Tetragonal BaGeN2 from first principles

BaGeN2 was modelled from BaTiN2 (P4/nmm; itself a constructed crystal) by replacing Ti by Ge.

How was it computed?
The geometry is from r2SCAN (our DFT code, 500 eV cutoff) under symmetry constraints. Values from the hybrid HSE06 (our DFT code) and PBEsol (our DFT code) follow a separate relaxation.

Computing times, on virtual CPUs of a shared AMD EPYC server
Method | k-points | One run
r2SCAN (our DFT code) | 10×10×5 | 45 s on 1 CPU
r2SCAN (VASP) | 10×10×5 | not given
PBEsol (our DFT code) | 10×10×5 | 33 s on 1 CPU
r2SCAN+rVV10 (our DFT code) | 10×10×5 | 44 s on 1 CPU
MS1 (VASP) | 10×10×5 | not given
HSE06 (our DFT code) | 10×10×5 | 65 s on 8 CPUs
HISS (our DFT code) | 10×10×5 | 69 s on 8 CPUs
One run is the wall time to compute the 8-atom cell from scratch, at fixed geometry with those k-points, plus any analysis of its bands, orbitals and charges, which differs between methods.

A machine-learned potential finds that this structure, once disturbed, distorts and gains at least 171 meV per atom. HSE06 tends to make a metal's bands too wide and its moments too large, so a GGA is often nearer to measurement. The density of states is a broadened average over interpolated bands, and can be 20% or more from the value at the Fermi level itself.

Where are the atoms?
The crystal is tetragonal (P4/nmm). Its primitive cell in extended XYZ format, in Å:
8
Lattice="3.9267 0 0 0 3.9267 0 0 0 8.0244" pbc="T T T"
N 0 0 0
N 1.963 1.963 0
N 1.963 0 5.461
N 0 1.963 2.564
Ge 1.963 0 7.27
Ge 0 1.963 0.755
Ba 1.963 0 2.678
Ba 0 1.963 5.347

What does the calculation predict?
Property | r2SCAN | HSE06 | PBEsol
Formation energy (eV/atom) | −0.381 | −0.228 | −0.394
Volume per atom (Å³) | 15.47 | 15.29 | 15.17
Bulk modulus (GPa) | n/a | n/a | 111
Density of states at E_F (states/eV per atom) | 0.23 | 0.13 | 0.28
Shear modulus (GPa) | n/a | n/a | 32
Highest phonon at Γ (cm⁻¹) | 710 | 735 | 687

It has no band gap in r2SCAN, and the states at the Fermi level are mainly N p. It has none in HSE06 or HISS either. In VASP, r2SCAN gives a formation energy of −0.427 eV/atom. Local-orbital optB88-vdW in the program SIESTA disagrees on the formation energy, giving −0.617 eV/atom. LDA in the program GPAW disagrees on the formation energy, giving −0.545 eV/atom.

What is known of its stability?
At 0 K, r2SCAN finds no imaginary vibration at the zone centre, though HSE06 finds it unstable against strain.